Relaxed surfaces of Li2ZnSiSe4 (Pmn21)

Miller indices refer to the conventional cell with roughly a = 7.7 Å, b = 7.1 Å, c = 6.5 Å. A slab's termination, or an adsorbate's site, needn't be the most stable one. Unless it was free, the lattice is the bulk crystal's, which may come from another functional.

A (010) slab (8 Li, 16 Se, 4 Si and 4 Zn atoms), relaxed in r2SCAN+rVV10:
32
Lattice="6.5102 0 0 0 7.7009 0 0 0 25.8754" pbc="T T F"
Se 3.907 1.845 6.915
Se 3.907 5.856 6.915
Li 6.345 1.933 7.356
Li 6.345 5.768 7.356
Si 3.319 0 8.128
Se 1.025 0 8.22
Zn 3.379 3.85 8.28
Se 0.881 3.85 8.481
Se 4.115 0 10.263
Zn 0.059 0 10.446
Se 4.275 3.85 10.547
Si 0.038 3.85 10.586
Li 3.284 1.88 11.685
Se 0.758 2.009 11.738
Se 0.758 5.692 11.738
Li 3.284 5.821 11.685
Se 4.013 1.841 14.137
Se 4.013 5.86 14.137
Li 0.029 1.971 14.19
Li 0.029 5.73 14.19
Se 1.02 0 15.328
Si 3.293 0 15.289
Zn 3.314 3.85 15.43
Se 0.86 3.85 15.612
Se 4.136 0 17.395
Zn 0.124 0 17.596
Si 0.064 3.85 17.747
Se 4.28 3.85 17.656
Li 3.09 1.917 18.519
Li 3.09 5.784 18.519
Se 0.652 2.006 18.96
Se 0.652 5.695 18.96

A (110) slab (8 Li, 16 Se, 4 Si and 4 Zn atoms), relaxed in r2SCAN+rVV10:
32
Lattice="6.5102 0 0 0 10.4837 0 0 0 23.4062" pbc="T T F"
Se 0.875 2.333 6.929
Se 3.937 10.115 7.413
Li 6.405 0.158 7.586
Zn 3.098 1.864 7.671
Se 0.702 5.818 8.17
Li 3.159 5.977 8.247
Se 4.298 3.765 8.439
Si 0.108 3.722 8.576
Se 1.005 9.595 9.522
Si 3.293 9.638 9.552
Li 0.071 7.329 10.037
Se 4.041 7.542 10.028
Se 0.759 3.017 10.678
Li 3.32 3.147 10.743
Se 4.08 0.714 11
Zn 0.038 0.694 11.091
Zn 3.293 6.962 12.315
Se 0.825 6.941 12.406
Li 0.065 4.508 12.663
Se 4.015 4.638 12.728
Se 0.786 0.113 13.378
Li 3.326 0.327 13.369
Si 0.038 8.501 13.854
Se 4.261 8.544 13.884
Si 3.364 3.933 14.83
Se 1.043 3.89 14.967
Li 6.414 1.678 15.159
Se 3.957 1.838 15.236
Zn 6.354 5.791 15.735
Li 3.15 7.497 15.821
Se 0.681 8.024 15.994
Se 4.13 5.322 16.477

A (120) slab (16 Li, 32 Se, 8 Si and 8 Zn atoms), relaxed in r2SCAN+rVV10:
64
Lattice="6.5102 0 0 0 16.9653 0 0 0 28.0433" pbc="T T F"
Se 3.929 0.534 7.021
Li 6.371 1.06 7.357
Se 0.891 3.299 7.38
Zn 3.101 2.579 7.948
Se 3.892 14.175 8.581
Si 3.295 16.338 8.888
Se 0.998 16.447 8.866
Li 6.339 14.315 8.978
Se 4.304 4.158 9.258
Si 0.115 4.078 9.386
Se 0.715 6.189 9.674
Li 3.175 6.338 9.757
Se 3.907 10.6 10.218
Li 6.363 10.804 10.591
Zn 3.355 12.961 10.674
Se 4.077 0.411 10.763
Se 0.86 13.047 10.813
Zn 0.039 0.408 10.908
Se 0.754 2.755 11.171
Li 3.308 2.819 11.211
Li 0.084 7.113 11.899
Se 4.066 7.346 11.889
Si 3.316 9.498 12.125
Se 1.036 9.399 12.185
Si 0.027 13.961 12.717
Se 4.263 13.989 12.684
Se 0.752 16.12 12.938
Li 3.284 16.268 12.876
Li 0.046 3.735 13.436
Se 4.017 3.683 13.516
Zn 3.323 6.065 13.87
Se 0.869 6.03 14.014
Se 4.124 10.422 14.03
Zn 0.068 10.388 14.173
Se 0.761 12.769 14.528
Li 3.301 12.718 14.608
Se 4.007 0.332 15.106
Li 0.029 0.185 15.167
Si 3.283 2.492 15.326
Se 1.008 2.463 15.359
Si 0.061 6.954 15.918
Se 4.292 7.053 15.858
Li 3.339 9.339 16.144
Se 0.811 9.106 16.155
Li 0.053 13.633 16.832
Se 4.009 13.697 16.872
Zn 3.294 16.044 17.135
Se 4.115 3.405 17.23
Se 0.822 16.041 17.28
Zn 0.1 3.491 17.37
Li 3.107 5.648 17.452
Se 0.652 5.852 17.825
Li 6.43 10.114 18.286
Se 3.97 10.263 18.369
Si 3.37 12.374 18.657
Se 1.049 12.295 18.785
Li 3.084 2.137 19.065
Se 4.253 0.006 19.177
Si 0.04 0.114 19.155
Se 0.637 2.278 19.463
Zn 6.356 13.874 20.095
Se 4.146 13.153 20.663
Li 3.116 15.393 20.686
Se 0.674 15.918 21.022

A (230) slab (24 Li, 48 Se, 12 Si and 12 Zn atoms), relaxed in r2SCAN+rVV10 with the first 58 atoms held:
96
Lattice="6.5102 0 0 0 27.1321 0 0 0 28.1934" pbc="T T F"
Li 3.255 16.466 11.034
Li 3.255 2.844 11.068
Li 0 7.387 11.103
Se 3.989 7.503 11.069
Se 0.989 9.66 11.059
Si 3.265 9.675 11.083
Si 0.01 14.178 11.053
Se 4.244 14.194 11.078
Se 0.734 16.351 11.067
Li 0 21.01 11.068
Se 3.989 20.927 11.156
Zn 3.281 23.315 11.204
Se 0.819 23.357 11.272
Se 4.075 10.783 12.883
Zn 0.026 10.826 12.952
Se 0.734 13.213 12.999
Li 0 4.165 13.087
Li 3.255 13.131 13.087
Li 0 17.675 13.122
Se 3.989 17.79 13.088
Se 0.989 19.947 13.078
Si 3.265 19.962 13.102
Si 0.01 24.466 13.072
Se 4.244 24.481 13.097
Se 0.734 26.638 13.086
Li 3.255 26.754 13.053
Se 3.989 4.083 13.175
Zn 3.281 6.47 13.223
Se 0.819 6.513 13.291
Se 4.075 21.071 14.902
Zn 0.026 21.113 14.971
Se 0.734 23.501 15.018
Li 0 0.83 15.141
Se 3.989 0.946 15.107
Se 0.989 3.103 15.097
Si 3.265 3.118 15.121
Si 0.01 7.621 15.091
Se 4.244 7.636 15.116
Se 0.734 9.793 15.105
Li 3.255 9.909 15.072
Li 0 14.452 15.106
Li 3.255 23.419 15.106
Se 3.989 14.37 15.194
Zn 3.281 16.758 15.242
Se 0.819 16.8 15.31
Se 4.075 4.226 16.921
Zn 0.026 4.268 16.99
Se 0.734 6.656 17.037
Li 3.255 6.574 17.125
Se 3.989 11.233 17.126
Se 0.989 13.39 17.116
Si 3.265 13.405 17.14
Si 0.01 17.909 17.11
Se 4.244 17.924 17.135
Se 0.734 20.081 17.124
Li 3.255 20.196 17.091
Li 0 24.74 17.125
Li 0 11.117 17.16
Se 3.885 0.23 7.06
Se 0.827 3.008 7.116
Li 6.327 0.777 7.322
Zn 3.034 2.354 7.771
Si 0.049 3.998 9.028
Se 4.233 4.017 8.971
Se 0.626 6.134 9.036
Se 3.839 24.212 8.964
Si 3.256 26.399 9.035
Se 0.962 26.53 9.006
Li 3.083 6.232 9.096
Se 3.897 10.542 9.068
Se 0.78 13.224 9.12
Li 6.37 10.949 9.302
Li 6.276 24.445 9.342
Zn 3.004 12.654 9.75
Se 4.051 0.455 10.811
Zn 0.014 0.538 10.939
Se 0.71 2.899 10.954
Se 3.965 24.685 17.239
Zn 3.269 27.046 17.254
Se 0.796 27.129 17.383
Zn 6.259 14.93 18.443
Li 3.021 3.139 18.851
Li 3.115 16.635 18.892
Se 4.035 14.36 19.073
Se 0.641 17.041 19.125
Li 6.338 21.351 19.097
Se 4.217 1.054 19.188
Si 0.001 1.185 19.159
Se 0.584 3.372 19.23
Se 3.881 21.45 19.157
Se 0.978 23.566 19.223
Si 3.304 23.585 19.166
Zn 6.289 25.23 20.422
Li 3.072 26.807 20.872
Se 0.63 0.222 21.134
Se 4.082 24.576 21.077

A (100) slab (8 Li, 16 Se, 4 Si and 4 Zn atoms), relaxed in r2SCAN+rVV10 with the first 12 atoms held:
32
Lattice="6.5102 0 0 0 7.1136 0 0 0 29.528" pbc="T T F"
Si 0.01 1.168 12.839
Se 4.244 1.197 12.839
Zn 3.281 6.087 12.839
Se 0.819 6.168 12.839
Se 0.734 2.319 14.681
Li 0 4.763 14.731
Li 3.255 2.351 14.797
Se 3.989 4.795 14.847
Se 4.075 0.946 16.689
Zn 0.026 1.027 16.689
Se 0.989 5.917 16.689
Si 3.265 5.946 16.689
Li 5.645 6.13 7.084
Se 4.088 4.284 7.352
Se 4.233 0.691 8.668
Se 1.084 5.766 8.744
Si 3.411 5.647 8.921
Zn 6.451 0.541 9.595
Li 3.433 2.22 10.625
Li 0.015 4.706 10.822
Se 0.819 2.259 10.996
Se 3.975 4.724 10.955
Se 4.074 4.855 18.532
Se 0.72 2.39 18.573
Li 3.27 2.408 18.706
Li 0.178 4.894 18.903
Zn 3.196 6.572 19.933
Si 0.156 1.467 20.607
Se 4.339 1.348 20.784
Se 0.978 6.422 20.86
Se 0.833 2.829 22.176
Li 2.39 0.984 22.444

A (010) slab (12 Li, 24 Se, 6 Si and 6 Zn atoms), relaxed in r2SCAN+rVV10 with the first 16 atoms held:
48
Lattice="6.5102 0 0 0 7.7009 0 0 0 32.9889" pbc="T T F"
Li 0 1.958 14.144
Li 0 5.743 14.144
Se 3.989 1.842 14.175
Se 3.989 5.859 14.175
Se 0.989 0 15.298
Si 3.265 0 15.327
Se 0.819 3.85 15.548
Zn 3.281 3.85 15.468
Se 4.075 0 17.441
Zn 0.026 0 17.521
Si 0.01 3.85 17.662
Se 4.244 3.85 17.691
Li 3.255 1.892 18.845
Se 0.734 2.008 18.813
Se 0.734 5.693 18.813
Li 3.255 5.809 18.845
Se 3.892 1.844 6.921
Se 3.892 5.857 6.921
Li 6.342 1.932 7.323
Li 6.342 5.769 7.323
Si 3.302 0 8.134
Se 1.007 0 8.209
Zn 3.361 3.85 8.283
Se 0.861 3.85 8.464
Se 4.098 0 10.269
Zn 0.043 0 10.434
Se 4.262 3.85 10.548
Si 0.024 3.85 10.572
Li 3.282 1.881 11.71
Se 0.753 2.009 11.718
Se 0.753 5.692 11.718
Li 3.282 5.82 11.71
Se 4.008 1.841 21.271
Li 0.027 1.969 21.279
Li 0.027 5.732 21.279
Se 4.008 5.86 21.271
Se 1.006 0 22.441
Si 3.279 0 22.417
Zn 3.298 3.85 22.555
Se 0.843 3.85 22.72
Se 4.116 0 24.525
Zn 0.106 0 24.706
Se 4.262 3.85 24.78
Si 0.047 3.85 24.854
Li 3.087 1.919 25.665
Li 3.087 5.782 25.665
Se 0.637 2.007 26.068
Se 0.637 5.694 26.068
